Relaxed structures from a DFT study of a free-standing (001) film of 6 cation layers cut from polar orthorhombic (Pca21) Hf0.5Zr0.5O2; polar axis c, Hf and Zr in alternate planes, with 2 × (O replaced by NH) on each face per 26 Å² cell, faces named by its polarization as cut

They can include metastable forms, forms that only their symmetry keeps from distorting, and reference structures, such as a clean host or a free molecule. Many lattices were held, and may come from another functional. Learned potentials proposed many of the starting structures, and made any amorphous part.

A film (4 H, 6 Hf, 4 N, 20 O and 6 Zr atoms), relaxed in r2SCAN+rVV10:
40
Lattice="5.0381 0 0 -0.0016 5.2489 0 0 0 30.9" pbc="T T F"
H 2.776 1.537 7.009
H 1.708 2.7 7.294
N 2.335 2.049 7.776
O 4.993 4.632 8.096
Zr 3.792 3.392 9.148
Hf 1.097 0.595 9.288
N 2.49 4.589 10.035
O 4.959 2.068 10.224
O 2.407 1.931 10.358
O 5.015 4.726 10.72
Hf 3.555 0.723 11.576
Zr 1.427 3.354 11.556
O 2.761 2.305 12.747
O 2.304 4.902 12.697
O 4.875 0.939 13.168
O 0.236 3.539 13.247
Zr 3.972 2.469 14.368
Hf 1.064 5.097 14.366
O 2.499 1.093 15.284
O 2.535 3.748 15.292
O 0.029 1.224 15.759
O 5.012 3.882 15.778
Zr 1.466 2.52 16.678
Hf 3.582 5.142 16.697
O 3.011 1.677 17.696
O 2.063 4.297 17.731
O 0.481 2.466 18.501
O 4.583 5.069 18.482
Zr 3.986 1.632 19.506
Hf 1.077 4.197 19.517
O 2.484 0.291 20.298
N 2.575 2.921 20.436
O 0.011 0.35 20.99
O 0.038 3.002 21.108
Zr 1.576 1.629 21.709
Hf 3.52 4.279 21.675
O 2.569 0.346 22.863
N 2.653 2.982 23.248
H 3.072 2.228 23.782
H 2.249 3.654 23.891

A film (4 H, 6 Hf, 4 N, 20 O and 6 Zr atoms), relaxed in r2SCAN+rVV10:
40
Lattice="5.0381 0 0 -0.0016 5.2489 0 0 0 30.8" pbc="T T F"
H 4.058 4.067 6.977
H 4.995 2.8 7.381
O 1.353 1.1 7.743
N 4.385 3.523 7.779
Zr 2.629 2.258 8.732
Hf 0.5 5.047 9.093
O 3.898 0.932 9.41
N 1.974 3.813 9.862
O 1.513 1.212 10.347
O 4.659 4.204 10.863
Hf 3.012 0.07 11.278
Zr 0.841 2.763 11.634
O 4.21 1.581 11.984
O 2.394 3.861 12.642
O 1.906 1.127 12.916
O 0.089 3.427 13.541
Zr 3.461 2.255 13.88
Hf 1.274 4.898 14.3
O 4.63 0.767 14.623
O 2.809 3.771 15.268
O 2.318 1.201 15.535
O 0.498 4.204 16.18
Hf 3.853 0.073 16.503
Zr 1.667 2.716 16.923
O 0.001 1.545 17.261
O 3.223 3.844 17.888
O 2.735 1.11 18.161
O 0.92 3.388 18.82
Zr 4.288 2.208 19.169
Hf 2.118 4.9 19.526
O 0.47 0.765 19.938
O 3.618 3.759 20.457
N 3.157 1.158 20.942
O 1.233 4.039 21.394
Hf 4.63 5.173 21.709
Zr 2.503 2.714 22.072
N 0.749 1.447 23.024
O 3.78 3.872 23.062
H 0.139 2.168 23.426
H 1.077 0.9 23.823

A film (4 H, 6 Hf, 4 N, 20 O and 6 Zr atoms), relaxed in r2SCAN+rVV10:
40
Lattice="5.0381 0 0 -0.0016 5.2489 0 0 0 31" pbc="T T F"
H 4.817 3.346 6.976
H 0.846 2.206 7.401
N 0.219 2.917 7.792
O 2.454 0.489 7.976
Hf 1.44 4.42 9.047
Zr 3.695 1.639 9.15
O 4.83 0.017 9.663
N 2.544 3.05 10.024
O 5.011 2.706 10.547
O 2.506 0.436 10.661
Hf 3.913 4.214 11.389
Zr 1.438 1.921 11.737
O 0.146 0.329 12.249
O 2.488 3.524 12.743
O 5.004 3.144 13.074
O 2.311 1.037 13.475
Hf 1.019 4.723 13.993
Zr 3.548 2.392 14.414
O 4.81 0.799 14.892
O 2.483 4.009 15.363
O 5.016 3.611 15.678
O 2.708 1.544 16.178
Hf 3.944 5.185 16.628
Zr 1.432 2.867 17.058
O 0.153 1.274 17.543
O 2.488 4.483 17.986
O 4.993 4.089 18.293
O 2.235 2.038 18.86
Hf 0.987 0.418 19.293
Zr 3.598 3.359 19.667
O 4.801 1.765 20.216
O 2.492 4.938 20.551
N 5.011 4.539 21.058
O 2.673 2.441 21.493
Hf 3.809 0.789 21.83
Zr 1.427 3.776 22.209
N 0.207 2.012 23.201
O 2.553 5.1 23.173
H 0.94 1.391 23.565
H 4.707 2.292 24.024
